Relaxed structures: P42/mnm GeO2(100) on R-3m Sb2Te3(0001)

5 cells of GeO2(100) on 4 of Sb2Te3(0001), with [010] along [1-210]; the film is strained by +3.2% and −2.7% in the plane and −0.2% along its normal. The learned potential PET-MAD placed the film on the substrate, for up to three pairs of terminations. DFT then relaxed up to 6 Å on each side of the interface, with the rest of the substrate held and the rest of the film rigid, and the same atoms of each slab alone.

The strained slab of P42/mnm GeO2(100) alone (40 Ge and 80 O atoms), relaxed in r2SCAN+rVV10:
120
Lattice="4.2821 0 0 0 14.8335 0 0 0 30.72" pbc="T T F"
O 1.718 0.302 6.703
O 1.717 3.27 6.703
O 1.717 6.237 6.703
O 1.717 9.204 6.703
O 1.717 12.169 6.704
Ge 2.235 1.786 7.658
Ge 2.235 4.753 7.658
Ge 2.235 7.72 7.658
Ge 2.237 10.687 7.658
Ge 2.236 13.653 7.658
O 3.308 0.309 8.438
O 3.308 3.276 8.438
O 3.308 6.242 8.438
O 3.309 9.208 8.438
O 3.31 12.176 8.437
O 1.09 1.791 9.067
O 1.089 4.758 9.067
O 1.09 7.724 9.068
O 1.09 10.691 9.067
O 1.09 13.658 9.068
Ge 0.182 0.308 9.872
Ge 0.183 3.274 9.872
Ge 0.182 6.241 9.872
Ge 0.182 9.207 9.872
Ge 0.183 12.174 9.873
O 3.613 1.793 10.706
O 3.613 4.759 10.706
O 3.614 7.725 10.707
O 3.613 10.692 10.705
O 3.613 13.659 10.706
O 1.47 0.308 11.229
O 1.472 3.275 11.228
O 1.471 6.242 11.228
O 1.471 9.209 11.228
O 1.472 12.175 11.228
Ge 2.321 1.79 12.066
Ge 2.321 4.757 12.066
Ge 2.321 7.724 12.066
Ge 2.321 10.691 12.066
Ge 2.321 13.657 12.066
O 3.159 0.311 12.92
O 3.159 3.278 12.92
O 3.159 6.245 12.92
O 3.159 9.211 12.92
O 3.159 12.178 12.92
O 1.017 1.795 13.409
O 1.017 4.762 13.409
O 1.017 7.729 13.409
O 1.017 10.695 13.409
O 1.017 13.662 13.409
Ge 0.18 0.306 14.262
Ge 0.18 3.273 14.262
Ge 0.18 6.24 14.262
Ge 0.18 9.207 14.262
Ge 0.18 12.173 14.262
O 3.624 1.788 15.115
O 3.624 4.754 15.115
O 3.624 7.721 15.115
O 3.624 10.688 15.115
O 3.624 13.654 15.115
O 1.482 0.305 15.606
O 1.482 3.271 15.606
O 1.482 6.238 15.606
O 1.482 9.205 15.606
O 1.482 12.171 15.606
Ge 2.321 1.79 16.458
Ge 2.321 4.757 16.458
Ge 2.321 7.724 16.458
Ge 2.321 10.691 16.458
Ge 2.321 13.657 16.458
O 3.159 0.311 17.312
O 3.159 3.278 17.312
O 3.159 6.245 17.312
O 3.159 9.211 17.312
O 3.159 12.178 17.312
O 1.017 1.795 17.802
O 1.017 4.762 17.802
O 1.017 7.729 17.802
O 1.017 10.695 17.802
O 1.017 13.662 17.802
Ge 0.18 0.306 18.654
Ge 0.18 3.273 18.654
Ge 0.18 6.24 18.654
Ge 0.18 9.207 18.654
Ge 0.18 12.173 18.654
O 3.613 1.791 19.493
O 3.613 4.758 19.493
O 3.613 7.725 19.493
O 3.613 10.691 19.493
O 3.613 13.658 19.493
O 1.471 0.308 20.015
O 1.471 3.275 20.015
O 1.471 6.242 20.015
O 1.471 9.209 20.015
O 1.471 12.175 20.015
Ge 2.322 1.79 20.849
Ge 2.322 4.757 20.849
Ge 2.322 7.724 20.849
Ge 2.322 10.691 20.849
Ge 2.322 13.657 20.849
O 3.228 0.307 21.654
O 3.228 3.274 21.654
O 3.228 6.241 21.654
O 3.228 9.207 21.654
O 3.228 12.174 21.654
O 1.165 1.792 22.284
O 1.165 4.758 22.284
O 1.165 7.725 22.284
O 1.165 10.692 22.284
O 1.165 13.659 22.284
Ge 0.092 0.303 23.063
Ge 0.092 3.269 23.063
Ge 0.092 6.236 23.063
Ge 0.092 9.203 23.063
Ge 0.092 12.169 23.063
O 3.855 1.786 24.017
O 3.855 4.752 24.017
O 3.855 7.719 24.017
O 3.855 10.686 24.017
O 3.855 13.652 24.017
